Relaxed structures: Im-3m Mo(110) on Cmcm ZrSi2(010)

6 cells of Mo(110) on 3 of ZrSi2(010), with [1-1-1] along [101]; the film is strained by +1.0% and −4.8% in the plane and +1.3% along its normal. The learned potential PET-MAD placed the film on the substrate, for up to three pairs of terminations. DFT then relaxed up to 6 Å on each side of the interface, with the rest of the substrate held and the rest of the film rigid, and the same atoms of each slab alone.

The interface (Mo36Si24Zr12), relaxed in r2SCAN+rVV10:
72
Lattice="3.6636 3.682 0 -7.3272 3.682 0 0 0 40.32" pbc="T T F"
Zr -4.583 3.681 7.325
Zr -0.92 3.681 7.325
Zr 2.744 3.681 7.325
Si -2.75 1.838 7.663
Si 0.914 1.838 7.663
Si -2.75 5.52 7.663
Si -0.917 1.84 9.35
Si -4.581 5.522 9.35
Si -0.917 5.522 9.35
Zr -6.413 3.68 10.258
Zr -2.749 3.68 10.258
Zr 0.915 3.68 10.258
Si -2.748 1.841 12.369
Si 0.916 1.841 12.369
Si -4.58 3.682 12.371
Si -0.916 3.682 12.371
Si 2.748 3.682 12.371
Si -2.748 5.523 12.369
Zr -0.916 1.841 14.508
Zr -4.58 5.523 14.508
Zr -0.916 5.523 14.508
Si -6.411 3.682 15.302
Si -2.748 3.682 15.302
Si 0.916 3.682 15.302
Si -4.58 3.682 16.831
Si -0.903 3.691 16.828
Si 2.735 3.674 16.828
Zr -2.748 5.523 17.612
Zr 0.902 1.816 17.676
Zr -2.733 1.867 17.676
Si -6.509 3.587 19.815
Si 0.916 3.683 19.812
Si -2.65 3.778 19.815
Si -4.615 5.489 19.777
Si -0.881 5.558 19.776
Si -0.916 1.842 19.872
Mo 2.515 3.416 21.795
Mo -0.682 3.951 21.796
Mo 0.678 1.558 21.934
Mo -2.508 2.128 21.935
Mo -5.48 2.777 22
Mo -3.677 4.591 22
Mo -0.915 1.843 24.093
Mo 0.917 3.684 24.138
Mo -3.96 2.436 24.188
Mo -2.129 4.29 24.193
Mo -5.197 4.932 24.188
Mo -3.364 6.76 24.193
Mo 0.613 1.542 26.424
Mo -2.443 2.144 26.424
Mo -5.496 2.768 26.433
Mo 2.445 3.39 26.415
Mo -0.611 3.978 26.415
Mo -3.661 4.6 26.433
Mo -0.915 1.843 28.69
Mo -3.968 2.457 28.69
Mo 0.917 3.684 28.69
Mo -2.136 4.298 28.69
Mo -5.189 4.911 28.69
Mo -3.358 6.752 28.69
Mo 0.615 1.536 30.938
Mo -2.438 2.15 30.938
Mo -5.491 2.763 30.938
Mo 2.447 3.377 30.938
Mo -0.606 3.991 30.938
Mo -3.659 4.604 30.938
Mo -0.913 1.84 33.115
Mo -3.966 2.454 33.115
Mo 0.919 3.681 33.115
Mo -2.134 4.295 33.115
Mo -5.187 4.909 33.115
Mo -3.355 6.75 33.115

The strained slab of Im-3m Mo(110) alone (Mo36), relaxed in r2SCAN+rVV10:
36
Lattice="3.6636 3.682 0 -7.3272 3.682 0 0 0 25.6" pbc="T T F"
Mo 0.607 1.538 7.207
Mo -2.446 2.151 7.207
Mo -5.499 2.765 7.207
Mo 2.438 3.378 7.207
Mo -0.614 3.992 7.207
Mo -3.668 4.606 7.207
Mo -0.92 1.845 9.391
Mo -3.973 2.458 9.391
Mo 0.912 3.686 9.391
Mo -2.141 4.299 9.392
Mo -5.194 4.913 9.392
Mo -3.363 6.754 9.391
Mo 0.607 1.538 11.654
Mo -2.446 2.151 11.654
Mo -5.499 2.765 11.654
Mo 2.438 3.379 11.654
Mo -0.615 3.992 11.654
Mo -3.668 4.606 11.654
Mo -0.92 1.845 13.922
Mo -3.973 2.458 13.922
Mo 0.912 3.686 13.922
Mo -2.141 4.3 13.922
Mo -5.194 4.913 13.922
Mo -3.363 6.754 13.922
Mo 0.61 1.538 16.169
Mo -2.443 2.151 16.169
Mo -5.496 2.765 16.169
Mo 2.442 3.379 16.169
Mo -0.611 3.993 16.169
Mo -3.664 4.606 16.169
Mo -0.918 1.842 18.347
Mo -3.971 2.456 18.347
Mo 0.914 3.683 18.347
Mo -2.139 4.297 18.347
Mo -5.192 4.91 18.347
Mo -3.36 6.752 18.347

The interface (Mo36Si24Zr12), relaxed in r2SCAN+rVV10:
72
Lattice="3.6636 3.682 0 -7.3272 3.682 0 0 0 40.32" pbc="T T F"
Si -0.919 1.839 7.061
Si -4.582 5.521 7.061
Si -0.919 5.521 7.061
Zr -6.414 3.681 7.65
Zr -2.751 3.681 7.65
Zr 0.913 3.681 7.65
Si -2.748 1.842 9.764
Si 0.916 1.842 9.764
Si -4.581 3.683 9.767
Si -0.918 3.683 9.767
Si 2.746 3.683 9.767
Si -2.748 5.524 9.764
Zr -0.916 1.841 11.915
Zr -4.58 5.523 11.915
Zr -0.916 5.523 11.915
Si -6.411 3.682 12.71
Si -2.748 3.682 12.71
Si 0.916 3.682 12.71
Si -4.58 3.682 14.251
Si -0.916 3.682 14.251
Si 2.748 3.682 14.251
Zr -2.748 1.841 15.046
Zr 0.916 1.841 15.046
Zr -2.748 5.523 15.046
Si -0.919 1.819 17.195
Si -6.387 3.688 17.203
Si -2.748 3.681 17.185
Si 0.891 3.674 17.203
Si -4.577 5.541 17.195
Si -0.916 5.521 17.209
Zr -0.99 3.614 19.34
Zr -4.507 3.744 19.34
Zr 2.748 3.679 19.314
Si 0.916 1.838 20.125
Si -2.856 1.743 20.216
Si -2.642 5.614 20.215
Mo 0.401 3.217 22.138
Mo -2.749 3.678 22.059
Mo -5.901 4.137 22.137
Mo -0.918 5.519 22.113
Mo -1.393 1.313 22.157
Mo -4.107 6.042 22.156
Mo -0.002 0.918 24.392
Mo -3.039 1.562 24.381
Mo 1.83 2.754 24.391
Mo -1.212 3.394 24.38
Mo -4.287 3.961 24.379
Mo -2.461 5.793 24.382
Mo -1.528 1.222 26.64
Mo 0.305 3.07 26.637
Mo -5.803 4.285 26.637
Mo -3.97 6.133 26.64
Mo -2.749 3.677 26.66
Mo -0.918 5.518 26.651
Mo -0.001 0.916 28.922
Mo 1.83 2.757 28.922
Mo -1.223 3.371 28.922
Mo -4.276 3.984 28.922
Mo 0.609 5.212 28.922
Mo -2.444 5.825 28.922
Mo -1.525 1.223 31.17
Mo 0.307 3.064 31.17
Mo -2.746 3.678 31.17
Mo -5.799 4.291 31.17
Mo -0.914 5.519 31.17
Mo -3.967 6.132 31.17
Mo 0.001 0.913 33.347
Mo 1.833 2.754 33.347
Mo -1.22 3.368 33.347
Mo -4.273 3.982 33.347
Mo 0.611 5.209 33.347
Mo -2.442 5.823 33.347

The interface (Mo36Si24Zr12), relaxed in r2SCAN+rVV10:
72
Lattice="3.6636 3.682 0 -7.3272 3.682 0 0 0 40.32" pbc="T T F"
Si -2.753 1.836 7.015
Si 0.911 1.836 7.015
Si -4.578 3.683 7.017
Si -0.914 3.683 7.017
Si 2.75 3.683 7.017
Si -2.753 5.518 7.015
Zr -0.917 1.838 9.19
Zr -4.581 5.52 9.19
Zr -0.917 5.52 9.19
Si -6.413 3.68 9.932
Si -2.749 3.68 9.932
Si 0.915 3.68 9.932
Si -4.58 3.682 11.49
Si -0.916 3.682 11.49
Si 2.748 3.682 11.49
Zr -2.748 1.841 12.285
Zr 0.916 1.841 12.285
Zr -2.748 5.523 12.285
Si -0.916 1.841 14.423
Si -6.411 3.682 14.421
Si -2.748 3.682 14.421
Si 0.916 3.682 14.421
Si -4.58 5.523 14.423
Si -0.916 5.523 14.423
Zr -0.961 3.632 16.55
Zr -4.581 3.681 16.543
Zr 2.79 3.73 16.55
Si -2.871 1.787 17.447
Si 1.037 1.891 17.454
Si -2.749 5.521 17.553
Si -0.92 1.84 18.777
Zr -2.893 3.559 19.554
Zr 0.912 3.682 19.582
Zr -6.289 3.792 19.557
Si -1.074 5.366 20.208
Si -4.444 5.664 20.209
Mo -0.401 0.559 22.043
Mo -1.456 3.096 22.038
Mo -4.593 3.671 22.063
Mo 1.464 2.376 22.225
Mo 0.341 4.963 22.226
Mo -2.76 5.511 22.161
Mo -0.036 2.756 24.372
Mo -3.063 3.376 24.38
Mo -6.126 3.962 24.38
Mo 1.838 4.58 24.372
Mo -1.224 5.216 24.383
Mo -4.3 5.803 24.384
Mo -0.319 0.598 26.631
Mo 1.511 2.443 26.638
Mo -1.542 3.055 26.631
Mo -4.594 3.668 26.648
Mo 0.292 4.893 26.637
Mo -2.762 5.509 26.645
Mo -0.015 2.747 28.917
Mo -3.068 3.361 28.917
Mo -6.121 3.974 28.917
Mo 1.817 4.588 28.917
Mo -1.236 5.202 28.917
Mo -4.289 5.816 28.917
Mo -0.317 0.599 31.165
Mo 1.515 2.44 31.165
Mo -1.538 3.054 31.165
Mo -4.591 3.668 31.165
Mo 0.294 4.895 31.165
Mo -2.759 5.509 31.165
Mo -0.013 2.745 33.342
Mo -3.066 3.358 33.342
Mo -6.119 3.972 33.342
Mo 1.819 4.586 33.342
Mo -1.234 5.199 33.342
Mo -4.287 5.813 33.342
